Relaxed surfaces of BiIn2O5 (C2/c)

Miller indices refer to the conventional cell with roughly a = 11.1 Å, b = 5.8 Å, c = 7.8 Å, beta = 110.9°. A slab's termination, or an adsorbate's site, needn't be the most stable one. Unless it was free, the lattice is the bulk crystal's, which may come from another functional.

A (101) slab (10 Bi, 20 In and 50 O atoms, net moment 0.5 μB), relaxed in r2SCAN with the first 26 atoms held:
80
Lattice="5.7126 0 0 0 15.4839 0 0 0 27.2366" pbc="T T F"
O 1.956 3.934 11.844
In 0.038 4.829 11.822
O 0.901 11.676 11.844
In 2.818 12.571 11.822
O 4.049 6.299 12.341
O 4.52 14.041 12.341
O 0.901 0.923 12.837
O 1.956 8.665 12.837
In 2.818 0.027 12.859
In 0.038 7.769 12.859
O 4.836 3.774 13.514
O 3.733 11.516 13.514
Bi 2.856 4.857 13.618
Bi 0 12.599 13.618
O 0.877 5.939 13.723
O 1.979 13.681 13.723
O 3.757 1.048 14.4
In 5.675 1.944 14.378
O 4.812 8.79 14.4
In 2.894 9.686 14.378
O 1.663 3.414 14.896
O 1.193 11.156 14.896
In 5.675 4.884 15.414
O 3.757 5.779 15.392
In 2.894 12.626 15.414
O 4.812 13.521 15.392
O 4.779 5.382 7.692
O 1.547 7.311 7.652
O 2.153 14.4 7.765
In 2.805 5.816 8.065
Bi 5.541 3.421 8.291
O 3.688 2.055 8.555
Bi 2.918 10.418 8.564
In 5.655 7.28 8.865
O 4.75 9.197 8.874
O 0.905 11.502 8.877
In 0.803 13.475 8.891
In 2.994 0.196 9.046
O 1.724 4.322 8.966
O 4.906 14.679 9.444
O 3.786 6.706 9.711
O 1.202 1.462 9.866
O 1.852 9.259 10.001
In 2.835 3.001 10.232
O 3.749 11.578 10.176
O 4.824 3.853 10.256
In 5.626 10.419 10.402
O 1.768 14.354 10.833
O 0.906 6.8 10.973
Bi 0.01 0.234 11.062
Bi 2.878 7.824 11.139
O 3.789 1.092 11.273
O 4.556 9.011 11.662
O 1.156 0.702 15.575
O 1.923 8.621 15.964
Bi 2.835 1.889 16.097
Bi 5.703 9.479 16.175
O 4.806 2.913 16.264
O 3.945 10.843 16.404
In 0.087 14.779 16.835
O 0.888 5.86 16.981
In 2.878 6.712 17.005
O 1.963 13.619 17.061
O 3.86 0.455 17.236
O 4.511 8.251 17.371
O 1.927 3.007 17.526
O 0.806 10.518 17.793
In 2.719 9.517 18.19
O 3.989 5.391 18.271
In 4.91 11.722 18.345
O 0.963 0.516 18.362
In 0.058 2.433 18.371
O 4.808 13.696 18.36
O 2.024 7.658 18.682
Bi 2.795 14.779 18.672
Bi 0.172 6.292 18.946
In 2.908 3.897 19.172
O 0.933 4.331 19.544
O 3.56 10.797 19.471
O 4.166 2.402 19.584

A (311) slab (10 Bi, 20 In and 50 O atoms, net moment 0.2 μB), relaxed in r2SCAN with the first 24 atoms held:
80
Lattice="9.5945 0 0 -3.542 9.5392 0 0 0 26.5029" pbc="T T F"
O 4.023 0.524 11.101
In 8.857 1.763 11.206
O 2.938 7.928 11.224
O 5.61 6.01 11.356
In 6.672 7.857 11.864
Bi -0.305 5.803 12.169
In 2.314 3.749 12.474
O 3.375 5.596 12.982
In 3.67 0.304 13.132
O 6.047 3.678 13.114
O 8.504 1.542 13.237
O 0.533 7.578 13.302
O -1.932 9.131 13.349
Bi 2.792 7.737 13.404
O -2.079 6.343 13.459
O 5.051 7.896 13.506
O 0.622 4.393 13.571
O 3.079 2.257 13.694
In 5.456 5.631 13.676
O 5.751 0.339 13.826
In 6.812 2.187 14.334
Bi 9.431 0.132 14.639
In -1.088 7.617 14.944
O -0.026 9.465 15.452
O 6.543 3.656 7.217
Bi 2.964 7.576 7.415
In 7.105 5.421 7.794
O -2.485 7.405 7.869
O 3.655 9.425 8.21
In 6.919 2.036 8.364
O 2.21 3.214 8.424
O -0.485 5.504 8.35
Bi -3.409 9.526 8.449
O 4.886 1.478 8.704
O 4.06 6.424 8.658
O 1.409 7.913 8.738
O 2.268 0.159 8.84
O -0.59 2.131 8.889
In -0.614 7.61 8.889
In 0.524 3.979 9.38
Bi 3.106 1.92 9.701
In 2.187 9.451 10.063
O 5.875 9.297 10.526
O 6.852 1.646 10.582
In 3.54 5.978 10.626
O -1.208 7.241 10.827
O 3.867 3.661 10.887
O 1.484 5.264 10.88
O 1.399 2.348 11.049
Bi 6.151 3.847 11.018
O -1.058 3.993 11.059
O 2.683 7.373 15.458
O 0.836 1.786 15.607
In 0.252 4.133 15.617
Bi 3.128 2.025 15.736
O 7.791 3.486 15.711
O 5.253 5.343 15.691
O 7.731 0.61 15.925
O 5.198 2.387 15.856
O -2.819 8.243 15.948
O 2.44 4.007 16.029
O -0.194 6.171 16.16
In 3.574 5.974 16.813
In 2.551 8.962 16.88
Bi 6.172 3.971 17.157
In 8.789 1.807 17.543
O 0.231 3.634 17.796
O 4.119 7.789 17.773
O 3.058 1.884 17.882
O 7.015 5.693 17.917
In 6.144 7.739 17.978
O 0.839 8.507 17.97
O 4.38 4.404 18.132
O 6.914 2.369 18.234
O 0.413 0.349 18.313
In 2.298 3.778 18.264
O 2.037 5.795 18.292
Bi -0.151 6.249 18.303
In -0.992 9.521 18.316
O -1.644 7.787 19.075

A (10-1) slab (6 Bi, 12 In and 30 O atoms, net moment 0.9 μB), relaxed in r2SCAN with the first 18 atoms held:
48
Lattice="5.7126 0 0 0 10.9552 0 0 0 25.295" pbc="T T F"
O 1.193 3.364 10.842
O 1.663 8.842 10.842
O 3.733 4.525 11.675
O 4.836 10.002 11.675
In 2.894 2.352 12.027
In 5.675 7.83 12.027
O 1.956 0.547 12.425
O 0.901 6.025 12.425
Bi 0 4.037 12.647
Bi 2.856 9.515 12.647
O 4.812 2.05 12.87
O 3.757 7.528 12.87
In 0.038 0.245 13.268
In 2.818 5.723 13.268
O 1.979 3.55 13.62
O 0.877 9.028 13.62
O 4.52 4.71 14.453
O 4.049 10.188 14.453
O 4.667 1.921 7.481
O 1.929 3.105 8.16
O 0.674 8.453 8.224
In 2.97 1.205 8.491
O 4.915 4.646 8.783
In 0.076 6.497 8.881
Bi 2.764 8.251 8.943
O 3.701 10.282 8.887
Bi 0.085 2.641 8.987
O 2.043 6.109 9.222
O 1.006 0.718 9.269
In 2.967 4.346 9.639
In 5.626 9.902 9.63
O 3.897 2.314 10.102
O 4.676 7.632 10.181
O 1.037 0.443 15.114
O 1.815 5.761 15.193
In 2.746 3.729 15.656
In 0.087 9.128 15.665
O 4.706 7.356 16.026
O 3.67 1.965 16.073
Bi 5.627 5.433 16.308
In 5.636 1.578 16.414
O 2.012 8.748 16.408
Bi 2.948 10.779 16.352
O 0.797 3.429 16.512
In 2.743 6.87 16.804
O 3.784 4.97 17.135
O 5.039 10.577 17.071
O 1.045 6.154 17.814

A (31-3) slab (10 Bi, 20 In and 50 O atoms), relaxed in r2SCAN with the first 32 atoms held:
80
Lattice="10.1756 0 0 4.4484 10.0114 0 0 0 25.1465" pbc="T T F"
O 7.966 0.449 10.575
O 8.622 7.421 10.612
Bi 0 0 10.703
O 6.002 2.591 10.794
O 6.658 9.563 10.83
In 8.266 2.693 11.225
O 10.303 2.118 11.258
In 1.792 3.353 11.26
O 3.506 4.97 11.259
O 11.639 7.518 11.667
Bi 9.994 6.074 11.812
O 8.35 4.63 11.957
O 5.237 0.02 12.367
O 6.308 7.179 12.366
In 8.021 8.796 12.364
In 11.723 9.456 12.399
O 3.155 2.586 12.794
O 13.987 9.558 12.83
Bi 5.365 2.138 12.922
O 7.575 1.689 13.049
O 11.367 4.728 13.013
In 3.456 4.83 13.444
O 5.492 4.255 13.476
In 7.157 5.491 13.479
O 8.871 7.107 13.477
O 6.828 9.656 13.886
Bi 5.184 8.212 14.031
O 3.539 6.768 14.176
In 8.938 0.922 14.583
In 2.464 1.582 14.618
O 10.602 2.157 14.586
O 11.673 9.317 14.585
Bi 10.076 1.323 6.965
O 10.604 3.318 7.121
O 8.121 0.832 7.294
O 8.948 5.795 7.751
Bi 9.415 8.014 7.835
O 5.766 3.203 8.01
In 10.958 4.991 8.159
In 7.499 4.498 8.285
O 7.354 8.413 8.381
O 3.096 5.153 8.582
O 11.274 7.069 8.572
O 5.086 0.124 8.698
O 0.855 0.636 8.766
In 6.81 1.333 8.805
In 3.032 0.443 9.097
O 8.324 2.883 9.174
O 6.098 5.47 9.508
Bi 4.554 3.983 9.55
O 3.094 2.458 9.766
In 12.815 6.708 10.025
In 6.479 7.416 10.087
O 4.346 7.954 10.109
O 10.925 4.913 10.291
O 8.612 4.689 14.846
O 4.758 1.672 14.94
Bi 10.755 4.192 15.196
O 2.734 3.951 15.29
O 6.455 6.845 15.296
O 10.841 6.281 15.604
O 4.372 9.447 15.565
In 8.797 6.896 15.708
In 12.46 7.554 15.703
O 7.797 1.795 16.168
Bi 6.209 0.25 16.465
O 8.893 8.764 16.565
O 2.462 1.642 16.692
In 4.182 2.88 16.72
In 7.987 3.78 16.71
O 10.077 3.689 17.018
O 5.784 4.14 16.973
O 3.833 7.013 17.039
O 8.003 5.798 17.341
O 12.214 9.023 17.387
Bi 5.885 6.25 17.471
In 4.085 9.031 17.62
In 7.585 9.97 17.662
O 4.821 1.234 17.985
O 5.973 8.914 18.325

A (001) slab (8 Bi, 16 In and 40 O atoms), relaxed in r2SCAN with the first 26 atoms held:
64
Lattice="6.1866 0 0 -0.9117 10.1346 0 0 0 28.8798" pbc="T T F"
O 0.663 0.67 11.975
O 3.301 5.737 11.975
In 0.855 2.732 12.412
In 3.492 7.8 12.412
O 0.272 4.953 12.637
O 2.91 10.021 12.637
In 4.305 4.156 12.863
In 0.756 9.224 12.863
O 2.726 2.816 13.3
O 5.364 7.884 13.3
O 5.575 2.55 14.028
O 2.025 7.617 14.028
Bi 3.767 1.259 14.44
Bi 0.218 6.327 14.44
O 4.598 5.036 14.852
O 1.048 10.103 14.852
O 1.26 4.769 15.58
O 3.897 9.837 15.58
In 5.867 3.429 16.017
In 2.318 8.497 16.017
O 3.713 2.632 16.242
O 0.164 7.7 16.242
In 3.131 4.853 16.468
In -0.418 9.921 16.468
O 0.685 1.848 16.904
O 3.322 6.916 16.904
Bi 0.003 0.152 7.404
O 1.082 2.4 7.636
O 3.715 8.855 7.851
O 4.195 3.416 8.068
O 0.199 8.685 8.273
In 2.69 2.433 8.873
In -0.248 3.401 9.01
In 4.778 7.314 8.956
O 2.739 6.635 9.17
In 2.056 8.693 9.201
O 5.947 1.099 9.255
O -0.243 5.643 9.394
O 3.154 0.609 9.854
O 1.52 3.515 10.376
O 4.256 8.644 10.624
Bi 1.513 5.756 10.708
Bi 4.968 0.604 10.961
O 1.492 7.976 11.244
O 5.051 2.742 11.258
O 5.121 4.844 17.622
O 1.581 9.744 17.635
Bi 5.204 6.982 17.919
Bi 2.472 1.83 18.172
O 5.004 9.076 18.255
O 2.465 4.071 18.504
O 0.832 6.977 19.026
O 4.229 1.943 19.486
O 4.225 6.487 19.624
O 1.247 0.951 19.71
In 1.018 9.027 19.679
In 5.394 0.272 19.924
In 4.234 4.185 19.869
In 1.295 5.153 20.006
O 2.875 9.035 20.607
O -0.21 4.17 20.812
O -0.641 8.866 21.029
O 2.904 5.185 21.244
Bi 3.983 7.434 21.475

A (11-3) slab (10 Bi, 20 In and 50 O atoms, net moment 1.6 μB), relaxed in r2SCAN with the first 29 atoms held:
80
Lattice="6.1866 0 0 2.0416 15.6966 0 0 0 26.5471" pbc="T T F"
O 4.59 6.408 11.815
O 5.356 3.165 11.885
O 3.272 12.816 11.891
O 0.054 0.392 12.017
In 3.011 7.799 12.043
O 4.016 9.611 11.98
Bi 3.549 4.501 12.112
In 4.087 1.204 12.182
O 7.044 8.61 12.208
O 5.124 15.088 12.245
O 1.742 5.837 12.34
O 5.868 11.882 12.334
O 2.508 2.594 12.41
In 0.636 2.261 13.237
In 3.824 11.242 13.315
Bi 3.251 14.6 13.276
O 1.953 10.909 14.142
O 4.779 1.621 14.218
O 2.719 7.666 14.213
O 3.603 4.893 14.344
O 7.565 14.112 14.308
Bi 7.098 9.002 14.44
In 6.56 12.3 14.37
In 1.45 5.705 14.51
O 4.407 13.112 14.536
O 6.632 3.892 14.572
O 1.189 0.687 14.662
O 6.057 7.095 14.738
O 5.291 10.338 14.667
O 3.796 9.258 7.389
O 2.273 4.057 7.538
O 1.256 7.325 7.496
O 6.331 9.76 7.492
Bi 4.678 11.192 7.482
O 4.277 6.196 7.781
In 5.378 7.897 7.789
O 2.619 11.508 8.048
In 1.967 9.373 8.346
Bi 2.387 5.896 8.463
In 2.721 2.681 8.99
O 0.889 2.011 9.423
O 6.813 5.17 9.638
O 3.68 14.181 9.592
O 4.869 11.45 9.714
Bi 2.069 15.593 9.743
In 5.663 3.45 9.812
O 4.264 1.634 9.858
O 5.539 8.326 9.896
In 2.453 12.342 9.918
O 3.633 4.387 9.955
O 2.271 7.458 10
O 7.083 13.746 10.08
O 1.535 10.446 10.228
In 5.224 13.441 10.863
In 6.481 6.752 10.985
Bi 5.867 10.056 10.997
In 4.175 6.738 15.513
In 5.38 0.08 15.702
Bi 4.841 3.358 15.75
O 5.53 15.591 16.5
In 1.844 1.229 16.625
O 2.112 6.189 16.579
O 7.083 9.168 16.705
O 6.417 11.915 16.673
O 6.007 1.908 16.786
O 4.952 5.236 16.794
In 5.041 10.1 16.752
Bi 4.469 13.677 16.803
O 3.961 8.311 16.946
O 2.942 2.955 17.031
O 2.823 15.005 16.977
O 3.629 11.551 17.074
In 1.793 10.945 17.556
In 2.209 4.598 18.033
Bi 2.196 7.816 18.127
In 5.409 5.822 18.755
O 6.581 7.476 18.978
O 2.44 9.637 19.024
O 6.725 4.331 19.092
O 3.336 6.169 19.053

A (40-1) slab (8 Bi, 16 In and 40 O atoms, net moment 0.1 μB), relaxed in r2SCAN with the first 27 atoms held:
64
Lattice="5.7126 0 0 2.8563 14.4198 0 0 0 26.6368" pbc="T T F"
O 0.877 3.18 11.024
In 5.675 5.168 11.175
O 4.049 1.788 11.346
In 2.818 12.829 11.517
O 0.877 0.397 11.668
O 1.956 8.335 11.764
Bi 2.856 3.589 12.032
O 6.613 13.263 12.3
O 4.836 6.782 12.396
In 5.751 8.77 12.547
O 1.663 5.39 12.718
In 5.751 2.011 12.888
O 4.836 3.999 13.04
O 3.757 11.937 13.136
Bi 2.856 7.191 13.404
O 1.956 2.445 13.672
O 6.589 10.383 13.768
In 5.675 12.371 13.919
O 4.049 8.992 14.09
In 5.675 5.612 14.26
O 6.589 7.6 14.412
O 4.812 1.119 14.508
Bi 2.856 10.793 14.776
O 3.757 6.047 15.044
O 4.836 13.985 15.14
In 2.894 1.553 15.291
O 7.376 12.594 15.462
O 4.435 5.277 7.793
O 4.994 1.96 7.965
O 1.795 4.081 8.033
Bi 5.528 7.028 7.985
In 3.283 2.836 8.087
O 6.96 9.074 8.804
In 2.721 5.719 8.886
O 3.791 7.587 9.038
O 2.164 1.201 9.193
Bi 5.96 10.838 9.414
In 5.842 1.42 9.697
O 6.575 6.309 9.7
O 7.554 13.962 9.838
In 2.907 9.164 10.11
O 4.649 12.695 10.3
O 3.726 4.653 10.471
O 7.701 11.067 10.553
Bi 5.734 14.381 10.7
O 4.842 9.715 10.888
In 5.807 9.247 15.723
O 4.809 11.234 15.754
O 6.498 4.61 15.96
Bi 8.501 14.331 16.042
O 3.707 3.343 16.382
O 2.088 9.814 16.543
O 0.969 1.707 16.577
In 2.714 5.222 16.581
O 3.869 0.465 16.974
O 5.113 7.988 17.079
In 5.572 12.962 17.059
Bi 5.564 3.323 17.343
O 3.519 13.132 17.595
In 3.349 8.234 18.006
O 2.614 6.354 18.192
In 2.45 11.316 18.333
O 6.384 12.092 18.636
O 3.345 9.817 19.232
